Relaxed structures: Cc Cu2GeSe3(010) on P21/c SrNb2O6(010)

2 cells of Cu2GeSe3(010) on 1 of SrNb2O6(010), with [101] along [100]; the film is strained by −0.1% and −2.3% in the plane and +0.8% along its normal. The learned potential PET-MAD placed the film on the substrate, for up to three pairs of terminations. DFT then relaxed up to 6 Å on each side of the interface, with the rest of the substrate held and the rest of the film rigid, and the same atoms of each slab alone.

The interface (32 Cu, 16 Ge, 28 Nb, 84 O, 48 Se and 14 Sr atoms), relaxed in r2SCAN+rVV10:
222
Lattice="7.6884 0 0 0.068 11.0025 0 0 0 56" pbc="T T F"
O 0.099 0.201 6.588
O 3.734 0.201 6.593
O 5.832 9.204 6.934
O 0.255 3.302 7.035
O 3.609 3.3 7.023
O 1.987 9.255 7.477
Nb 4.014 9.541 7.585
Nb 7.737 9.536 7.591
Nb 0.029 1.71 7.806
Nb 3.827 1.713 7.803
Sr 5.801 6.055 7.812
O 5.772 1.583 7.915
Sr 1.95 4.874 8.054
O 1.931 1.407 8.396
O 4.091 7.686 8.383
O 7.527 7.682 8.378
O 4.181 10.475 9.113
O 7.539 10.477 9.111
O 4.127 5.146 9.272
O 7.457 5.14 9.28
O 4.099 2.285 9.802
O 7.466 2.269 9.81
O 1.95 6.826 9.77
Nb 3.752 7.103 10.303
Nb 7.729 7.112 10.324
O 1.949 3.935 10.392
Sr 2.001 10.733 10.367
O 5.804 7.087 10.489
Sr 5.778 0.515 10.691
Nb 0.078 3.896 10.698
Nb 4.008 3.913 10.725
O 5.802 4.04 11.316
O 0.438 8.676 11.288
O 3.497 8.668 11.306
O 0.259 5.815 11.738
O 3.66 5.803 11.738
O 0.265 0.287 12.105
O 3.586 0.286 12.1
O 3.467 3.17 12.543
O 5.842 9.581 12.532
O 0.396 3.179 12.572
O 5.764 1.617 13.142
Sr 5.804 5.926 13.129
Nb 4.077 9.429 13.134
Nb 0.148 9.415 13.174
Nb 3.679 1.573 13.52
Nb 7.609 1.587 13.48
Sr 1.952 5.076 13.525
O 1.992 9.386 13.512
O 1.915 1.422 14.123
O 4.289 7.832 14.111
O 7.36 7.824 14.082
O 7.491 10.716 14.549
O 4.171 10.717 14.555
O 4.137 5.216 14.893
O 7.457 5.214 14.898
O 4.255 2.331 15.336
O 1.949 6.923 15.325
O 7.326 2.322 15.365
O 1.958 3.885 15.935
Nb 3.713 7.074 15.927
Sr 1.986 10.578 15.922
Nb 7.643 7.088 15.967
Sr 5.77 0.425 16.318
Nb 0.114 3.914 16.274
Nb 4.043 3.928 16.313
O 5.798 7.118 16.305
O 5.808 4.079 16.916
O 0.43 8.68 16.875
O 3.501 8.671 16.905
O 0.299 5.788 17.342
O 3.62 5.787 17.348
O 0.265 0.287 17.692
O 3.586 0.286 17.686
O 3.467 3.17 18.129
O 5.842 9.581 18.118
O 0.396 3.179 18.159
O 5.764 1.617 18.729
Sr 5.804 5.926 18.716
Nb 4.077 9.429 18.721
Nb 0.148 9.415 18.76
Nb 3.679 1.573 19.106
Nb 7.609 1.587 19.067
Sr 1.952 5.076 19.112
O 1.992 9.386 19.099
O 1.915 1.422 19.709
O 4.289 7.832 19.698
O 7.36 7.824 19.669
O 4.171 10.717 20.141
O 7.491 10.716 20.136
O 4.122 5.208 20.506
O 7.475 5.193 20.486
O 4.254 2.34 20.93
O 1.957 6.938 20.927
O 7.32 2.321 20.961
Nb 3.747 7.078 21.501
Nb 7.667 7.078 21.517
O 1.946 3.857 21.594
Sr 1.985 10.587 21.558
Sr 5.752 0.402 21.893
Nb 0.089 3.906 21.885
O 5.819 7.047 21.878
Nb 4.026 3.909 21.951
O 0.328 8.758 22.319
O 3.667 8.743 22.362
O 5.813 4.097 22.516
O 0.334 5.794 22.924
O 3.616 5.805 22.952
O 3.609 0.493 23.209
O 0.15 0.477 23.3
O 3.517 3.247 23.792
O 0.32 3.265 23.848
O 5.867 9.644 23.806
Sr 5.835 6.05 24.226
O 2.007 9.525 24.213
Nb 0.088 9.293 24.257
Nb 3.962 9.334 24.331
Sr 1.994 5.147 24.636
Nb 3.685 1.512 24.721
Nb 7.657 1.611 24.721
O 5.727 1.716 24.725
O 7.656 7.66 24.94
O 4.163 7.691 24.975
O 1.855 1.57 25.308
O 4.089 10.771 25.693
O 7.74 10.646 25.849
Se 3.349 3.237 27.198
Ge 5.179 4.841 27.232
Se 7.025 3.153 27.292
Se 2.389 8.509 27.338
Ge 0.463 9.893 27.466
Cu 4.3 9.968 27.529
Se 6.231 8.568 27.662
Cu 1.343 4.083 28.012
Cu 2.734 1.938 29.132
Se 0.837 0.468 29.233
Se 4.66 0.532 29.279
Cu 6.629 1.86 29.253
Cu 2.943 7.357 29.306
Se 4.77 5.843 29.411
Se 0.984 5.978 29.392
Cu 6.662 7.232 29.525
Ge 4.66 10.145 31.222
Cu 1.019 10.189 31.227
Se 6.616 3.089 31.296
Se 2.797 3.191 31.253
Ge 0.763 4.591 31.286
Se 2.83 8.656 31.32
Se 6.743 8.777 31.343
Cu 4.76 4.53 31.369
Se 0.852 0.393 33.31
Se 4.725 0.503 33.311
Ge 2.679 1.871 33.343
Cu 6.702 1.882 33.326
Se 4.73 5.894 33.31
Se 0.915 6.005 33.311
Cu 2.892 7.383 33.326
Ge 6.557 7.372 33.343
Cu 0.863 4.598 35.246
Cu 4.741 10.1 35.246
Se 2.782 3.228 35.274
Se 6.625 3.229 35.282
Cu 4.704 4.601 35.31
Se 2.814 8.73 35.282
Se 6.66 8.729 35.274
Cu 0.894 10.103 35.31
Se 4.696 0.391 37.246
Se 0.882 0.501 37.245
Cu 2.856 1.88 37.234
Ge 6.521 1.871 37.213
Se 0.886 5.893 37.246
Se 4.761 6.003 37.245
Ge 2.71 7.373 37.213
Cu 6.734 7.381 37.234
Se 2.791 3.144 39.25
Se 6.669 8.645 39.25
Se 6.664 3.254 39.251
Cu 0.952 4.633 39.266
Ge 4.618 4.621 39.283
Se 2.854 8.755 39.251
Ge 0.807 10.123 39.283
Cu 4.831 10.134 39.266
Se 0.843 0.477 41.214
Se 4.686 0.479 41.222
Cu 6.612 1.848 41.186
Cu 2.765 1.851 41.25
Se 0.875 5.98 41.222
Se 4.721 5.978 41.214
Cu 2.802 7.349 41.186
Cu 6.643 7.352 41.25
Se 6.635 3.142 43.186
Se 2.821 3.252 43.185
Ge 0.771 4.622 43.153
Cu 4.795 4.63 43.174
Se 2.825 8.643 43.186
Se 6.7 8.753 43.185
Cu 0.985 10.132 43.174
Ge 4.649 10.123 43.153
Se 0.862 0.388 45.192
Se 4.714 0.493 45.199
Ge 2.679 1.891 45.227
Cu 6.705 1.883 45.199
Se 4.741 5.89 45.192
Se 0.904 5.995 45.199
Cu 2.895 7.384 45.199
Ge 6.557 7.392 45.227
Se 2.795 3.262 47.131
Se 6.673 8.763 47.131
Se 6.587 3.221 47.175
Cu 0.827 4.651 47.222
Se 2.776 8.722 47.175
Cu 4.705 10.152 47.222
Cu 4.715 4.766 47.315
Cu 0.905 10.267 47.315
Cu 2.763 1.337 48.47
Cu 6.641 6.838 48.47
Ge 6.633 1.387 48.619
Ge 2.823 6.888 48.619
Se 4.708 0.336 49.324
Se 0.898 5.837 49.324
Se 0.849 0.392 49.439
Se 4.727 5.893 49.439

The strained slab of Cc Cu2GeSe3(010) alone (32 Cu, 16 Ge and 48 Se atoms), relaxed in r2SCAN+rVV10:
96
Lattice="7.6884 0 0 0.068 11.0025 0 0 0 35.84" pbc="T T F"
Se 6.716 3.1 6.744
Se 2.904 8.601 6.744
Se 2.859 3.038 6.854
Se 6.736 8.54 6.854
Ge 4.795 4.083 7.581
Ge 0.984 9.585 7.581
Cu 0.934 4.054 7.666
Cu 4.81 9.556 7.666
Cu 6.633 1.965 8.841
Cu 2.824 7.466 8.842
Cu 2.782 1.844 8.941
Cu 6.662 7.346 8.941
Se 0.839 0.443 8.999
Se 4.742 0.459 9.035
Se 4.718 5.944 8.999
Se 0.933 5.96 9.035
Se 6.675 3.095 10.968
Se 2.85 3.21 10.959
Ge 0.806 4.597 10.95
Cu 4.827 4.588 10.967
Se 2.865 8.597 10.968
Se 6.729 8.711 10.959
Cu 1.017 10.089 10.967
Ge 4.684 10.099 10.95
Se 0.889 0.358 12.981
Se 4.762 0.468 12.983
Ge 2.715 1.836 13.014
Cu 6.739 1.847 12.998
Se 4.767 5.859 12.981
Se 0.952 5.969 12.983
Cu 2.929 7.348 12.998
Ge 6.594 7.337 13.014
Se 2.819 3.192 14.946
Cu 0.9 4.563 14.918
Se 6.697 8.694 14.946
Cu 4.778 10.065 14.918
Se 6.661 3.194 14.953
Cu 4.741 4.566 14.982
Se 2.851 8.695 14.953
Cu 0.931 10.068 14.982
Se 4.733 0.356 16.918
Se 0.919 0.466 16.917
Cu 2.893 1.845 16.906
Ge 6.557 1.836 16.884
Se 0.922 5.857 16.918
Se 4.798 5.968 16.917
Ge 2.747 7.338 16.884
Cu 6.771 7.346 16.906
Se 2.828 3.109 18.921
Se 6.701 3.219 18.923
Cu 0.989 4.598 18.938
Se 6.706 8.61 18.921
Se 2.891 8.72 18.923
Cu 4.868 10.099 18.938
Ge 4.655 4.586 18.954
Ge 0.844 10.087 18.954
Se 0.88 0.442 20.886
Se 4.722 0.444 20.893
Cu 2.802 1.816 20.922
Cu 6.649 1.813 20.858
Se 0.912 5.945 20.893
Se 4.758 5.943 20.886
Cu 2.839 7.314 20.858
Cu 6.68 7.317 20.922
Ge 0.808 4.587 22.824
Cu 4.832 4.595 22.846
Cu 1.022 10.097 22.846
Ge 4.686 10.088 22.824
Se 6.672 3.107 22.858
Se 2.858 3.217 22.857
Se 2.862 8.608 22.858
Se 6.737 8.718 22.857
Se 0.899 0.353 24.864
Se 4.751 0.458 24.87
Cu 6.742 1.847 24.87
Ge 2.716 1.856 24.899
Se 4.777 5.855 24.864
Se 0.941 5.96 24.87
Cu 2.932 7.349 24.87
Ge 6.594 7.357 24.899
Se 2.832 3.227 26.803
Se 6.624 3.186 26.847
Se 2.813 8.687 26.847
Se 6.71 8.728 26.803
Cu 0.864 4.616 26.894
Cu 4.742 10.117 26.894
Cu 4.752 4.73 26.986
Cu 0.942 10.232 26.986
Cu 2.8 1.302 28.142
Cu 6.678 6.803 28.142
Ge 6.67 1.351 28.291
Ge 2.86 6.853 28.291
Se 4.745 0.3 28.996
Se 0.934 5.802 28.996
Se 0.885 0.357 29.11
Se 4.764 5.858 29.11
